Relaxed structures: Fm-3m ThN(100) on Fm-3m ScS(100)

1 cell of ThN(100) on 1 of ScS(100), with [01-1] along [011]; the film is strained by +0.9% and +0.9% in the plane and −0.4% along its normal. The learned potential PET-MAD placed the film on the substrate, for up to three pairs of terminations. DFT then relaxed up to 6 Å on each side of the interface, with the rest of the substrate held and the rest of the film rigid, and the same atoms of each slab alone.

The interface (5 N, 5 S, 5 Sc and 5 Th atoms), relaxed in r2SCAN+rVV10:
20
Lattice="3.6805 0 0 0 3.6805 0 0 0 38.4" pbc="T T F"
S 1.84 1.835 7.605
Sc 0 3.675 7.91
Sc 1.841 1.836 10.29
S 3.679 3.676 10.372
Sc 0 0 12.916
S 1.84 1.84 12.916
Sc 1.837 1.848 15.44
S 3.677 0.008 15.563
S 1.832 1.859 18.01
Sc 3.672 0.019 18.427
N 3.671 0.022 20.654
Th 1.83 1.862 20.83
Th 3.67 0.025 23.31
N 1.831 1.866 23.319
N 3.671 0.024 25.843
Th 1.83 1.864 25.843
Th 3.673 0.022 28.333
N 1.833 1.864 28.474
N 3.676 0.027 30.771
Th 1.833 1.861 30.836

The strained slab of Fm-3m ThN(100) alone (5 N and 5 Th atoms), relaxed in r2SCAN+rVV10:
10
Lattice="3.6805 0 0 0 3.6805 0 0 0 23.04" pbc="T T F"
N 3.67 0.033 6.45
Th 1.826 1.869 6.473
N 1.827 1.869 8.872
Th 3.667 0.029 9.002
N 3.667 0.029 11.518
Th 1.827 1.869 11.518
Th 3.67 0.027 14.008
N 1.83 1.869 14.148
N 3.672 0.032 16.446
Th 1.829 1.866 16.51
